Relaxed surfaces of Ti3Zn (P63/mmc)

Miller indices refer to the conventional cell with roughly a = 5.7 Å, c = 4.6 Å. A slab's termination, or an adsorbate's site, needn't be the most stable one. Unless it was free, the lattice is the bulk crystal's, which may come from another functional.

A (20-21) slab (30 Ti and 10 Zn atoms, net moment 12.9 μB), relaxed in r2SCAN:
40
Lattice="5.6658 0 0 2.8282 10.552 0 0 0 23.8037" pbc="T T F"
Ti 3.871 9.713 7.312
Ti 5.588 4.422 7.427
Zn 2.751 4.638 7.462
Ti 2.725 1.924 7.629
Ti 6.654 9.843 7.662
Zn 5.541 1.632 7.813
Ti 4.257 6.978 7.801
Ti 7.068 6.991 7.767
Ti 1.315 3.334 9.468
Ti 4.16 3.338 9.474
Zn 2.786 8.597 9.564
Ti 1.489 0.385 9.692
Ti 5.661 8.497 9.677
Ti 2.79 5.853 9.848
Zn 5.642 5.742 9.892
Ti 4.289 0.453 10.001
Zn 5.679 2.123 11.677
Ti 4.247 7.388 11.714
Ti 2.777 2.083 11.775
Ti 7.051 7.417 11.758
Ti 2.902 9.886 12.022
Ti 4.328 4.548 12.076
Ti 1.449 4.589 12.063
Zn 5.669 9.843 12.119
Ti 4.203 0.987 13.784
Zn 5.729 6.243 13.921
Ti 2.904 6.138 13.959
Ti 5.72 3.462 14.116
Ti 1.295 0.97 14.156
Zn 2.9 3.391 14.246
Ti 4.384 8.65 14.357
Ti 7.22 8.741 14.356
Ti 1.432 5.036 16.024
Ti 4.304 4.997 16.039
Zn 5.794 10.372 16.03
Ti 4.644 2.067 16.166
Zn 2.91 7.363 16.342
Ti 2.966 10.096 16.308
Ti 5.734 7.616 16.394
Ti 1.736 2.311 16.454

A (10-10) slab (18 Ti and 6 Zn atoms, net moment 6 μB), relaxed in r2SCAN:
24
Lattice="4.6716 0 0 0 5.6658 0 0 0 27.8342" pbc="T T F"
Ti 3.504 2.813 7.329
Zn 3.504 5.654 7.457
Ti 1.168 1.362 8.219
Ti 1.168 4.263 8.199
Ti 3.504 1.346 9.835
Ti 3.504 4.216 9.78
Zn 1.168 5.633 10.627
Ti 1.168 2.816 10.689
Ti 3.504 5.649 12.226
Zn 3.504 2.82 12.263
Ti 1.168 1.457 13.038
Ti 1.168 4.221 13.089
Ti 3.504 1.434 14.718
Ti 3.504 4.197 14.766
Zn 1.168 2.824 15.537
Ti 1.168 0.001 15.585
Ti 3.504 2.832 17.088
Zn 3.504 0.01 17.188
Ti 1.168 1.431 18.026
Ti 1.168 4.272 17.983
Ti 3.504 1.437 19.634
Ti 3.504 4.223 19.611
Zn 1.168 5.66 20.32
Ti 1.168 2.829 20.593

A (0001) slab (18 Ti and 6 Zn atoms, net moment 10 μB), relaxed in r2SCAN:
24
Lattice="5.6611 0 0 -2.8306 4.9081 0 0 0 26.379" pbc="T T F"
Ti 1.464 0.849 7.448
Ti 2.83 3.212 7.444
Zn 0 3.272 7.415
Ti 4.196 0.846 7.456
Zn 2.83 1.637 9.72
Ti 0.003 1.679 9.671
Ti -1.387 4.076 9.66
Ti 1.382 4.068 9.67
Ti 1.454 0.848 12.037
Ti 4.216 0.83 12.039
Ti 2.823 3.219 12.038
Zn 0.001 3.273 12.013
Ti -0.007 1.689 14.341
Ti -1.376 4.06 14.342
Ti 1.386 4.078 14.34
Zn 2.831 1.635 14.366
Ti 1.444 0.832 16.719
Ti 4.213 0.84 16.709
Ti 2.833 3.23 16.708
Zn 0 3.271 16.659
Ti 0 1.696 18.935
Ti -1.366 4.059 18.931
Ti 1.366 4.062 18.923
Zn 2.831 1.637 18.964

A (10-11) slab (24 Ti and 8 Zn atoms, net moment 6.2 μB), relaxed in r2SCAN with the first 12 atoms held:
32
Lattice="5.6658 0 0 2.8282 6.773 0 0 0 27.1035" pbc="T T F"
Ti 5.674 6.04 11.335
Zn 2.831 6.064 11.312
Ti 1.388 1.487 12.447
Ti 4.316 1.479 12.455
Ti 4.266 4.305 12.989
Ti 7.035 4.32 12.974
Ti 2.846 6.509 14.115
Zn 5.668 6.491 14.132
Ti 2.845 2.489 14.718
Zn 5.668 2.514 14.695
Ti 4.316 4.701 15.837
Ti 7.053 4.709 15.829
Ti 2.774 0.137 7.465
Zn 5.617 0.02 7.575
Ti 5.719 2.856 7.923
Zn 2.872 2.904 8.053
Ti 4.254 5.004 9.111
Ti 7.053 5.007 9.117
Ti 1.411 1.101 9.549
Ti 4.268 1.113 9.564
Zn 5.662 3.258 10.746
Ti 2.84 3.317 10.75
Ti 1.453 0.723 16.397
Ti 4.216 0.787 16.377
Zn 2.856 2.897 17.519
Ti 5.742 2.964 17.52
Ti 2.871 5.649 18.022
Zn 5.655 5.734 18.067
Ti 4.207 1.044 19.155
Ti 1.439 1.197 19.255
Ti 4.301 3.808 19.637
Ti 7.194 4.186 19.628

A (30-31) slab (42 Ti and 14 Zn atoms, net moment 22.3 μB), relaxed in r2SCAN:
56
Lattice="5.6658 0 0 2.8282 14.8481 0 0 0 24.8013" pbc="T T F"
Zn 5.632 2.267 7.509
Ti 2.817 2.361 7.467
Ti 4.161 14.719 7.516
Ti 7.023 14.657 7.516
Ti 5.638 9.36 8.176
Zn 2.813 9.579 8.212
Ti 7.058 11.939 8.173
Ti 4.247 11.973 8.158
Ti 2.809 6.893 8.797
Ti 1.354 4.188 8.966
Ti 4.227 4.248 9.018
Zn 5.645 6.664 8.977
Ti 4.263 1.449 9.703
Zn 2.803 13.831 9.728
Ti 1.355 1.426 9.767
Ti 5.647 13.805 9.815
Ti 4.236 8.62 10.358
Ti 7.037 8.639 10.359
Zn 5.649 11.079 10.424
Ti 2.821 11.151 10.386
Ti 1.422 5.781 11.159
Ti 4.241 5.802 11.24
Ti 2.82 3.313 11.349
Zn 5.644 3.357 11.257
Ti 5.661 0.627 12.011
Ti 4.265 13.008 12.003
Ti 7.043 12.992 12.013
Zn 2.838 0.611 12.093
Zn 5.651 7.752 12.707
Ti 4.292 10.22 12.735
Ti 7.051 10.232 12.749
Ti 2.785 7.723 12.798
Ti 5.699 5.048 13.443
Ti 1.418 2.566 13.577
Ti 4.244 2.552 13.633
Zn 2.828 5.007 13.562
Zn 5.656 12.154 14.325
Ti 2.85 12.073 14.384
Ti 4.267 14.636 14.443
Ti 7.074 14.589 14.436
Ti 5.664 9.45 14.94
Ti 4.204 6.925 15.002
Zn 2.865 9.387 15.058
Ti 6.964 6.958 15.229
Zn 2.868 1.7 15.819
Ti 4.394 4.248 15.84
Ti 1.52 4.18 15.88
Ti 5.692 1.62 16.013
Ti 4.23 11.238 16.619
Ti 7.052 11.28 16.554
Zn 2.836 13.663 16.572
Ti 5.659 13.802 16.579
Ti 4.631 8.37 17.173
Zn 2.948 6.104 17.301
Ti 1.729 8.577 17.367
Ti 5.775 5.87 17.569

A (30-32) slab (48 Ti and 16 Zn atoms, net moment 23.9 μB), relaxed in r2SCAN with the first 24 atoms held:
64
Lattice="5.6658 0 0 -0.0094 17.106 0 0 0 24.7816" pbc="T T F"
Ti 1.478 10.043 10.735
Ti 4.216 10.05 10.726
Ti 1.428 12.919 10.699
Ti 4.197 12.931 10.682
Zn 0.003 1.034 11.387
Ti 2.845 1.015 11.414
Ti 0.009 15.302 11.368
Zn 2.831 15.288 11.388
Ti 1.369 6.292 12.021
Ti 4.266 6.28 12.039
Ti 1.388 3.41 12.065
Ti 4.316 3.404 12.075
Zn 0.003 8.648 12.728
Ti 2.846 8.663 12.707
Zn 2.831 11.5 12.726
Ti 0.008 11.481 12.754
Ti 1.478 13.87 13.414
Ti 4.216 13.877 13.404
Ti 1.428 16.746 13.378
Ti 4.197 16.758 13.361
Ti 0.018 2.024 14.046
Zn 2.84 2.009 14.067
Ti 2.845 4.842 14.093
Zn 0.003 4.861 14.066
Ti 2.823 1.179 7.39
Ti 5.651 3.818 7.445
Zn 2.821 3.957 7.506
Zn 5.657 0.984 7.586
Ti 1.409 6.31 8.072
Ti 4.234 6.306 8.06
Ti 1.423 9.108 8.174
Ti 4.218 9.101 8.168
Ti 2.822 14.311 8.71
Zn 2.823 11.471 8.772
Ti 5.65 11.651 8.787
Zn -0.008 14.415 8.827
Ti 1.4 2.441 9.304
Ti 4.239 2.444 9.313
Ti 1.432 16.672 9.429
Ti 4.232 16.67 9.443
Zn 5.657 4.835 10.03
Ti 2.833 4.9 10.004
Ti 5.655 7.639 10.134
Zn 2.828 7.68 10.067
Ti 4.283 10.122 14.692
Ti 1.388 7.21 14.789
Ti 4.273 7.234 14.83
Ti 1.485 10.146 14.912
Ti 5.648 15.214 15.298
Zn -0.002 12.468 15.367
Ti 2.846 12.583 15.376
Zn 2.839 15.349 15.36
Ti 1.45 0.545 16.026
Ti 4.283 0.516 16.05
Ti 1.416 3.431 16.036
Ti 4.239 3.406 16.035
Zn 2.825 5.717 16.634
Ti 5.648 5.859 16.673
Zn 0.004 8.716 16.693
Ti 2.81 8.489 16.81
Ti 4.121 10.988 17.208
Ti 4.258 13.887 17.242
Ti 1.333 14.086 17.258
Ti 1.266 11.269 17.437

A (11-20) slab (24 Ti and 8 Zn atoms, net moment 6.8 μB), relaxed in r2SCAN with the first 16 atoms held:
32
Lattice="4.6716 0 0 0 9.8162 0 0 0 24.6342" pbc="T T F"
Ti 3.504 0.841 10.232
Ti 1.168 4.089 10.181
Ti 3.504 5.728 10.181
Ti 1.168 8.975 10.232
Zn 1.168 1.638 11.623
Ti 3.504 3.207 11.61
Ti 1.168 6.609 11.61
Zn 3.504 8.178 11.623
Ti 3.504 0.819 13.011
Ti 1.168 8.997 13.011
Ti 1.168 4.067 13.062
Ti 3.504 5.75 13.062
Ti 1.168 1.701 14.44
Ti 3.504 8.115 14.44
Zn 3.504 3.27 14.454
Zn 1.168 6.546 14.454
Ti 3.504 0.909 7.449
Ti 1.168 8.907 7.449
Ti 1.168 3.981 7.527
Ti 3.504 5.835 7.527
Zn 3.504 3.285 8.791
Zn 1.168 6.531 8.791
Ti 1.168 1.649 8.881
Ti 3.504 8.168 8.881
Ti 1.168 4.108 15.8
Ti 3.504 5.708 15.8
Ti 3.504 0.874 15.913
Ti 1.168 8.942 15.913
Zn 1.168 1.739 17.152
Ti 3.504 3.412 17.234
Ti 1.168 6.405 17.234
Zn 3.504 8.077 17.152

A (21-31) slab (36 Ti and 12 Zn atoms, net moment 13.1 μB), relaxed in r2SCAN:
48
Lattice="7.3434 0 0 -3.5889 10.2616 0 0 0 24.7905" pbc="T T F"
Zn 1.636 4.925 7.549
Ti 3.661 10.214 7.766
Ti 0.037 2.667 7.881
Ti 1.846 7.662 7.999
Ti 4.702 1.217 8.2
Ti -0.718 6.378 8.331
Ti -0.353 9.141 8.827
Zn 5.176 4.007 8.854
Ti 2.642 2.835 9.123
Zn 4.512 8.033 9.117
Ti 3.147 5.76 9.578
Ti 1.256 0.479 9.828
Ti 0.514 4.476 9.862
Ti 2.327 9.49 9.987
Ti 6.289 1.989 10.326
Zn 0.835 7.187 10.51
Zn 3.763 0.836 10.799
Ti -1.683 5.995 10.757
Ti 4.076 3.56 11.385
Ti -1.327 8.732 11.362
Ti 3.35 7.57 11.719
Ti 1.499 2.374 11.808
Ti 1.893 5.157 12.21
Zn 0.041 0.057 12.295
Zn -0.666 3.978 12.473
Ti 1.259 9.12 12.582
Ti 5.215 1.672 12.976
Ti -0.21 6.717 13.115
Ti 2.66 0.469 13.378
Ti 4.462 5.556 13.419
Zn 2.991 3.198 13.98
Ti -2.487 8.307 14.02
Zn 2.318 7.117 14.294
Ti 0.413 2.044 14.422
Ti 0.814 4.806 14.759
Ti 2.68 9.83 14.935
Ti 5.514 3.566 14.97
Ti 0.034 8.582 15.222
Ti 4.146 1.208 15.684
Zn -1.364 6.27 15.656
Zn 1.582 0.06 15.901
Ti 3.492 5.159 15.956
Ti 1.965 2.87 16.549
Ti 3.927 7.968 16.488
Ti 1.263 6.596 16.777
Ti 6.731 1.383 16.919
Ti -0.567 4.126 17.132
Zn 1.592 9.314 17.269
